Relaxed structures from a DFT study of Te on O's site at the I1 stacking fault on (0001) in ZnO (P63mc)

They can include metastable forms and reference structures, such as a clean host or a free molecule. Learned potentials proposed many of the starting structures, and made any amorphous part.

A guest at one site (O107TeZn108), relaxed in r2SCAN:
216
Lattice="9.7068 -5.6042 0 0 11.2085 0 -1.6178 0.934 23.4646" pbc="T T T"
O 4.854 -2.803 1.943
Te 1.619 2.801 1.88
O 8.09 2.801 1.943
O 7.948 -2.828 1.974
O 3.329 -0.111 1.975
O 6.52 -0.028 1.973
O 4.996 2.776 1.975
O 6.424 5.576 1.973
O -0.048 5.739 1.974
O 3.285 5.739 1.974
O 1.618 8.461 1.973
O -0.093 11.098 1.974
Zn 4.951 -0.994 2.622
Zn 8.147 -0.968 2.596
Zn 1.618 -0.868 2.596
Zn 6.571 1.813 2.622
Zn 4.796 4.637 2.596
Zn 7.993 4.61 2.622
Zn 6.372 7.418 2.622
Zn -0.002 7.585 2.622
Zn 3.239 7.585 2.622
Zn 9.332 -3.953 2.783
Zn 3.612 1.651 2.784
Zn 1.618 5.103 2.783
O 1.618 -0.927 4.588
O 4.869 -0.944 4.602
O 8.095 -0.938 4.587
O 6.488 1.86 4.602
O 4.847 4.667 4.588
O 8.073 4.66 4.602
O -0.001 7.491 4.602
O 3.237 7.491 4.602
O 6.455 7.464 4.602
O -0.072 1.827 4.715
O 3.307 1.827 4.716
O 1.618 4.753 4.715
Zn 1.617 2.802 5.142
Zn 4.854 -2.802 5.249
Zn 6.479 -0.005 5.23
Zn 8.089 2.802 5.249
Zn 6.464 5.6 5.23
Zn 1.618 8.415 5.23
Zn 8.041 -2.779 5.275
Zn 3.24 -0.054 5.275
Zn 4.902 2.825 5.275
Zn -0.044 5.634 5.275
Zn 3.279 5.635 5.275
Zn -0.004 11.155 5.274
O 4.853 -2.802 7.218
O 8.072 -2.793 7.24
O 3.236 -0.018 7.24
O 6.472 -0.001 7.205
O 1.616 2.803 7.152
O 4.869 2.811 7.24
O 8.089 2.802 7.218
O -0.016 5.614 7.24
O 3.25 5.615 7.239
O 6.47 5.604 7.206
O 1.617 8.407 7.206
O -0.002 11.191 7.239
Zn 4.864 -0.935 7.849
Zn 0.008 1.874 7.803
Zn 3.225 1.874 7.801
Zn 6.478 1.859 7.849
Zn 1.617 4.66 7.803
Zn 8.078 4.668 7.849
Zn 0.003 7.482 7.85
Zn 3.231 7.483 7.849
Zn 6.464 7.465 7.85
Zn 8.081 -0.929 7.862
Zn 4.86 4.676 7.859
Zn 1.616 10.266 7.859
O 4.858 -0.932 9.819
O 8.087 -0.933 9.828
O 0.001 1.87 9.787
O 3.23 1.871 9.785
O 6.472 1.864 9.819
O 1.617 4.668 9.787
O 4.854 4.673 9.826
O 8.085 4.669 9.818
O 0.001 7.475 9.819
O 3.234 7.477 9.818
O 6.47 7.47 9.819
O 1.615 10.273 9.825
Zn 4.854 -2.8 10.44
Zn 8.095 -2.807 10.432
Zn -0.003 0.009 10.428
Zn 3.236 0.009 10.423
Zn 1.616 2.803 10.42
Zn 4.845 2.798 10.423
Zn 8.088 2.801 10.44
Zn 0.008 5.602 10.431
Zn 3.226 5.603 10.428
Zn 6.471 5.605 10.447
Zn 1.617 8.407 10.447
Zn 6.472 0 10.452
O 4.854 -2.799 12.415
O 8.092 -2.803 12.412
O -0.002 0.006 12.409
O 3.233 0.004 12.403
O 6.474 -0.001 12.426
O 1.615 2.804 12.401
O 4.848 2.802 12.403
O 8.087 2.8 12.415
O 0.002 5.602 12.411
O 3.229 5.603 12.409
O 6.471 5.604 12.42
O 1.618 8.406 12.42
Zn 8.088 -4.668 13.04
Zn 3.236 -1.862 13.03
Zn 6.475 -1.873 13.039
Zn 1.618 0.938 13.03
Zn 4.85 0.936 13.026
Zn 8.095 0.933 13.039
Zn 0.001 3.736 13.039
Zn 3.232 3.734 13.03
Zn 6.466 3.733 13.03
Zn 1.615 6.539 13.04
Zn 4.849 6.538 13.026
Zn -0.002 9.345 13.026
O 8.085 -4.668 15.013
O 3.235 -1.866 15
O 6.472 -1.873 15.013
O 1.62 0.937 15.005
O 4.85 0.936 14.995
O 8.093 0.936 15.013
O 0 3.736 15.015
O 3.234 3.732 15.005
O 6.469 3.735 15
O 1.614 6.54 15.013
O 4.853 6.539 14.995
O -0.001 9.34 14.995
Zn 8.089 -2.802 15.64
Zn 3.24 -0.001 15.626
Zn 6.465 0.003 15.612
Zn 1.618 2.801 15.637
Zn 4.856 2.799 15.626
Zn 8.089 2.81 15.626
Zn 0 5.604 15.64
Zn 3.239 5.605 15.613
Zn 6.463 5.601 15.624
Zn 1.616 8.414 15.624
Zn 4.846 8.402 15.626
Zn 0.001 11.204 15.613
O 8.087 -2.804 17.62
O 3.249 -0.006 17.596
O 6.461 0.006 17.581
O 1.621 2.8 17.617
O 4.865 2.793 17.596
O 8.09 2.818 17.596
O 0 5.607 17.62
O 3.246 5.609 17.581
O 6.457 5.598 17.595
O 1.616 8.422 17.595
O 4.841 8.397 17.596
O 0 11.197 17.581
Zn 3.235 -1.868 18.241
Zn 6.448 -1.857 18.195
Zn 1.62 0.909 18.197
Zn 4.854 0.934 18.244
Zn 8.068 0.948 18.195
Zn 0.001 3.736 18.232
Zn 3.258 3.747 18.197
Zn 6.471 3.736 18.241
Zn 4.853 6.538 18.244
Zn 8.087 6.513 18.195
Zn 1.639 6.553 18.195
Zn 0 9.341 18.244
O 3.236 -1.868 20.212
O 6.429 -1.844 20.164
O 1.618 0.885 20.164
O 4.852 0.935 20.216
O 8.047 0.958 20.164
O 0.001 3.735 20.234
O 6.471 3.736 20.212
O 3.278 3.76 20.164
O 4.856 6.539 20.216
O 8.089 6.489 20.164
O 1.66 6.562 20.163
O 0 9.338 20.216
Zn 8.019 -2.843 20.689
Zn 1.689 2.761 20.691
Zn 0 5.685 20.689
Zn 3.24 -0.005 20.848
Zn 4.86 2.8 20.848
Zn 8.087 2.807 20.848
Zn 6.467 5.599 20.848
Zn 1.62 8.412 20.848
Zn 4.848 8.405 20.848
Zn 6.471 0 20.855
Zn 3.236 5.604 20.856
Zn 0 11.207 20.856
O 8.006 -2.851 22.651
O 1.702 2.753 22.652
O 0.001 5.7 22.65
O 0.001 0.032 22.834
O 3.252 0 22.819
O 6.5 -0.017 22.834
O 4.861 2.788 22.819
O 8.098 2.815 22.819
Zn 0.001 3.736 22.843
O 3.208 5.587 22.834
O 6.456 5.604 22.819
O 1.61 8.419 22.819
O 4.847 8.392 22.819
Zn 3.236 -1.869 23.434
Zn 6.472 3.736 23.434
Zn 8.071 -4.647 23.456
Zn 6.483 -1.896 23.456
Zn 4.875 0.921 23.454
Zn 1.637 0.957 23.457
Zn 3.226 3.708 23.457
Zn -1.588 6.542 23.456
Zn 1.589 6.542 23.457
Zn 4.833 6.525 23.454
Zn 0.001 9.364 23.454

A guest at one site (O107TeZn108), relaxed in r2SCAN:
216
Lattice="9.7068 -5.6042 0 0 11.2085 0 -1.6178 0.934 23.4646" pbc="T T T"
Zn 7.989 -2.748 0.015
Zn 9.61 0.059 0.015
Zn 8.189 2.857 0.015
Zn 6.568 5.664 0.015
Zn 1.614 8.293 0.015
Zn 4.856 8.293 0.015
Zn 3.235 -0.433 0.178
Zn 1.242 3.019 0.177
Zn 5.229 3.019 0.178
O 8.072 -2.794 1.995
O 0.005 0.003 1.981
O 6.465 0.003 1.981
O 8.105 2.811 1.995
O -0.016 5.614 1.995
O 3.235 5.598 1.981
O 6.486 5.615 1.995
O 1.616 8.388 1.995
O 4.854 8.388 1.995
O 3.235 -0.083 2.11
O 1.545 2.844 2.108
O 4.925 2.844 2.11
Zn 3.235 1.868 2.535
Zn 6.471 -3.736 2.643
Zn 8.081 -0.93 2.624
Zn 8.096 4.675 2.624
Zn 0 7.472 2.643
Zn 3.235 7.463 2.624
Zn 4.897 -0.964 2.668
Zn -0.049 1.845 2.668
Zn 6.519 1.845 2.668
Zn 1.613 4.723 2.668
Zn 4.857 4.724 2.668
Zn 1.573 10.244 2.668
O 3.234 1.868 4.545
O 6.471 -3.736 4.611
O 4.868 -0.944 4.633
O 8.088 -0.934 4.599
O -0.016 1.86 4.633
O 6.487 1.86 4.633
O 1.616 4.688 4.633
O 4.854 4.689 4.633
O 8.089 4.671 4.599
O 0 7.472 4.611
O 3.235 7.471 4.599
O 1.602 10.264 4.633
Zn 8.082 -2.794 5.243
Zn 3.235 0.011 5.194
Zn 1.626 2.797 5.198
Zn 4.843 2.796 5.194
Zn 8.096 2.81 5.242
Zn -0.01 5.605 5.243
Zn 6.482 5.606 5.243
Zn 1.621 8.396 5.243
Zn 4.849 8.396 5.242
Zn 6.479 -0.005 5.253
Zn 3.234 5.613 5.253
Zn -0.008 11.205 5.253
O 8.088 -2.8 7.212
O -0.002 0.001 7.22
O 3.235 0.004 7.178
O 6.473 -0.002 7.22
O 1.62 2.801 7.182
O 4.849 2.8 7.178
O 8.091 2.805 7.211
O -0.003 5.603 7.212
O 3.233 5.605 7.22
O 6.475 5.605 7.213
O 1.619 8.402 7.213
O 4.851 8.402 7.211
Zn 6.472 -3.736 7.833
Zn 1.626 -0.931 7.817
Zn 4.843 -0.932 7.817
Zn 8.089 -0.935 7.839
Zn 0.006 1.874 7.825
Zn 3.234 1.868 7.814
Zn 6.464 1.875 7.817
Zn 1.615 4.661 7.825
Zn 4.854 4.661 7.817
Zn 8.09 4.67 7.839
Zn -0.001 7.471 7.833
Zn 3.235 7.47 7.839
O 6.473 -3.734 9.803
O 1.62 -0.932 9.791
O 4.848 -0.932 9.791
O 8.091 -0.935 9.807
O 0.003 1.87 9.8
O 3.234 1.869 9.79
O 6.467 1.872 9.791
O 1.617 4.666 9.8
O 4.852 4.667 9.791
O 8.091 4.671 9.807
O -0.001 7.469 9.803
O 3.236 7.47 9.807
Zn 4.854 -2.798 10.419
Zn 8.092 -2.803 10.428
Zn 0.005 0.001 10.421
Zn 3.233 0.002 10.421
Zn 6.468 0.002 10.408
Zn 1.62 2.8 10.43
Zn 4.85 2.802 10.421
Zn 8.086 2.799 10.419
Zn 0.002 5.602 10.428
Zn 3.237 5.599 10.421
Zn 6.467 5.603 10.414
Zn 1.617 8.41 10.414
O 4.854 -2.8 12.394
O 8.09 -2.799 12.406
O 0.004 -0.002 12.401
O 3.232 -0.001 12.4
O 6.472 -0.001 12.384
O 1.619 2.801 12.41
O 4.852 2.805 12.4
O 8.087 2.801 12.394
O -0.002 5.602 12.406
O 3.239 5.602 12.401
O 6.467 5.603 12.389
O 1.617 8.41 12.389
Zn 6.467 -1.863 13.019
Zn 1.617 0.932 13.032
Zn 4.858 0.931 13.005
Zn 8.082 0.935 13.019
Zn 0 3.736 13.033
Zn 3.237 3.737 13.032
Zn 6.475 3.74 13.019
Zn 1.619 6.545 13.006
Zn 4.858 6.543 13.019
Zn 8.084 6.534 13.006
Zn -0.001 9.333 13.019
Zn 3.234 9.335 13.019
O 6.459 -1.859 14.989
O 1.618 0.931 15.012
O 4.863 0.928 14.974
O 8.075 0.94 14.989
O -0.002 3.737 15.013
O 3.238 3.738 15.012
O 6.483 3.745 14.989
O 4.867 6.545 14.989
O 8.079 6.532 14.975
O 1.618 6.55 14.975
O 0.001 9.325 14.989
O 3.234 9.326 14.989
Zn 4.853 -2.802 15.634
Zn 8.066 -2.813 15.589
Zn 3.256 -0.014 15.59
Zn 6.47 0.001 15.638
Zn 1.618 2.802 15.625
Zn 4.876 2.791 15.59
Zn 8.088 2.802 15.634
Zn -0.002 5.63 15.589
Zn 3.237 5.63 15.589
Zn 6.471 5.604 15.637
Zn 1.617 8.406 15.637
Zn -0.021 11.194 15.589
O 4.853 -2.802 17.605
O 8.047 -2.826 17.557
O 3.277 -0.024 17.558
O 6.473 -0.001 17.609
O 1.618 2.803 17.627
O 4.895 2.778 17.558
O 8.089 2.803 17.605
O 6.469 5.603 17.609
O 0 5.653 17.557
O 3.236 5.653 17.557
O 1.618 8.409 17.609
O -0.042 11.185 17.558
Zn 1.618 0.853 18.084
Zn -0.07 3.777 18.083
Zn 3.306 3.777 18.084
Zn 8.088 -4.67 18.249
Zn 6.465 -1.866 18.241
Zn 4.854 0.934 18.249
Zn 8.085 0.939 18.241
Zn 6.477 3.738 18.241
Zn 1.618 6.54 18.249
Zn 4.857 6.544 18.241
Zn -0.002 9.335 18.241
Zn 3.237 9.335 18.241
O 1.618 0.838 20.045
O -0.084 3.785 20.044
O 3.319 3.785 20.045
O 8.117 -4.654 20.227
O 6.464 -1.854 20.212
O 8.073 0.934 20.212
O 4.825 0.951 20.228
Zn 1.618 2.803 20.237
O 6.478 3.751 20.212
O 1.618 6.506 20.227
O 4.869 6.538 20.212
O 0.008 9.327 20.212
O 3.227 9.328 20.212
Zn 4.853 -2.802 20.827
Zn 8.099 -2.774 20.85
Zn 0.029 -0.004 20.85
Zn 6.45 0.013 20.847
Zn 8.089 2.803 20.827
Zn -0.019 5.582 20.85
Zn 3.254 5.582 20.85
Zn 6.492 5.617 20.847
Zn 1.617 8.382 20.847
Zn 3.206 -0.004 20.85
Zn 4.842 2.83 20.85
Te 1.618 2.802 22.739
O 4.853 -2.802 22.8
O 7.947 -2.777 22.832
O 3.284 -0.135 22.833
O 6.423 0.028 22.831
O 4.995 2.828 22.833
O 8.089 2.802 22.8
O 6.519 5.632 22.831
O -0.093 5.715 22.832
O 3.328 5.715 22.832
O 1.618 8.351 22.831
O -0.049 11.073 22.832
Zn -1.561 0.968 23.454
Zn 4.796 0.968 23.454
Zn 1.618 6.472 23.454
